Relaxed crystal structures

Al2CO (P-6m2), relaxed in r2SCAN:
{"group": "P-6m2", "cell": {"a": 3.447, "c": 4.055}, "sites": [["Al", "1a", 0, 0, 0], ["Al", "1d", "1/3", "2/3", 0.5], ["C", "1b", 0, 0, 0.5], ["O", "1c", "1/3", "2/3", 0]]}

ScAl3C2O2 (P3m1), relaxed in r2SCAN:
{"group": "P3m1", "cell": {"a": 3.271, "c": 9.952}, "sites": [["Sc", "1a", 0, 0, 0], ["O", "1b", "1/3", "2/3", 0.0801], ["Al", "1b", "1/3", "2/3", 0.2737], ["C", "1a", 0, 0, 0.3149], ["Al", "1a", 0, 0, 0.503], ["C", "1b", "1/3", "2/3", 0.6168], ["Al", "1c", "2/3", "1/3", 0.7032], ["O", "1c", "2/3", "1/3", 0.8803]]}

Sc2AlO3N (R3m), relaxed in r2SCAN:
{"group": "R3m", "cell": {"a": 3.194, "c": 25.329}, "sites": [["Sc", "3a", 0, 0, 0.7161], ["Sc", "3a", 0, 0, 0.2792], ["Al", "3a", 0, 0, 0.4958], ["N", "3a", 0, 0, -0.0038], ["O", "3a", 0, 0, 0.4208], ["O", "3a", 0, 0, 0.5699], ["O", "3a", 0, 0, 0.8265]]}

Sc3AlO3N2 (P3m1), relaxed in r2SCAN:
{"group": "P3m1", "cell": {"a": 3.19, "c": 11.046}, "sites": [["Sc", "1a", 0, 0, 0], ["N", "1b", "1/3", "2/3", 0.12], ["Sc", "1c", "2/3", "1/3", 0.2362], ["O", "1a", 0, 0, 0.3336], ["Al", "1a", 0, 0, 0.504], ["O", "1b", "1/3", "2/3", 0.5093], ["O", "1a", 0, 0, 0.6757], ["Sc", "1b", "1/3", "2/3", 0.7636], ["N", "1c", "2/3", "1/3", 0.8854]]}

NO2 (R3m), relaxed in r2SCAN:
{"group": "R3m", "cell": {"a": 5.171, "c": 10.238}, "sites": [["N", "3a", 0, 0, 0], ["O", "9b", 0.1398, -0.1398, -0.0008], ["N", "3a", 0, 0, 0.6334], ["O", "3a", 0, 0, 0.5278]]}

ScAl3CO4 (R3m), relaxed in r2SCAN:
{"group": "R3m", "cell": {"a": 3.323, "c": 29.322}, "sites": [["Sc", "3a", 0, 0, 0], ["O", "3a", 0, 0, 0.3633], ["Al", "3a", 0, 0, 0.4269], ["O", "3a", 0, 0, 0.0888], ["Al", "3a", 0, 0, 0.1642], ["C", "3a", 0, 0, 0.4955], ["O", "3a", 0, 0, 0.2327], ["Al", "3a", 0, 0, 0.5668], ["O", "3a", 0, 0, 0.6297]]}

ScAl3CO4 (R3m), relaxed in r2SCAN:
{"group": "R3m", "cell": {"a": 3.224, "c": 32.503}, "sites": [["Sc", "3a", 0, 0, 0], ["O", "3a", 0, 0, 0.362], ["Al", "3a", 0, 0, 0.4229], ["C", "3a", 0, 0, 0.7715], ["Al", "3a", 0, 0, 0.8283], ["O", "3a", 0, 0, 0.517], ["Al", "3a", 0, 0, 0.5766], ["O", "3a", 0, 0, 0.9052], ["O", "3a", 0, 0, 0.632]]}

ScAl3O3N2 (R3m), relaxed in PBE:
{"group": "R3m", "cell": {"a": 3.193, "c": 32.56}, "sites": [["Sc", "3a", 0, 0, 0], ["O", "3a", 0, 0, 0.3684], ["Al", "3a", 0, 0, 0.425], ["N", "3a", 0, 0, 0.774], ["Al", "3a", 0, 0, 0.8337], ["N", "3a", 0, 0, 0.5164], ["Al", "3a", 0, 0, 0.5764], ["O", "3a", 0, 0, 0.9138], ["O", "3a", 0, 0, 0.6371]]}

ScAl4CON3 (R3m), relaxed in r2SCAN:
{"group": "R3m", "cell": {"a": 3.16, "c": 37.61}, "sites": [["Sc", "3a", 0, 0, 0], ["C", "3a", 0, 0, 0.3705], ["Al", "3a", 0, 0, 0.726], ["N", "3a", 0, 0, 0.7767], ["Al", "3a", 0, 0, 0.458], ["N", "3a", 0, 0, 0.5086], ["Al", "3a", 0, 0, 0.8568], ["N", "3a", 0, 0, 0.9075], ["Al", "3a", 0, 0, 0.5887], ["O", "3a", 0, 0, 0.6363]]}
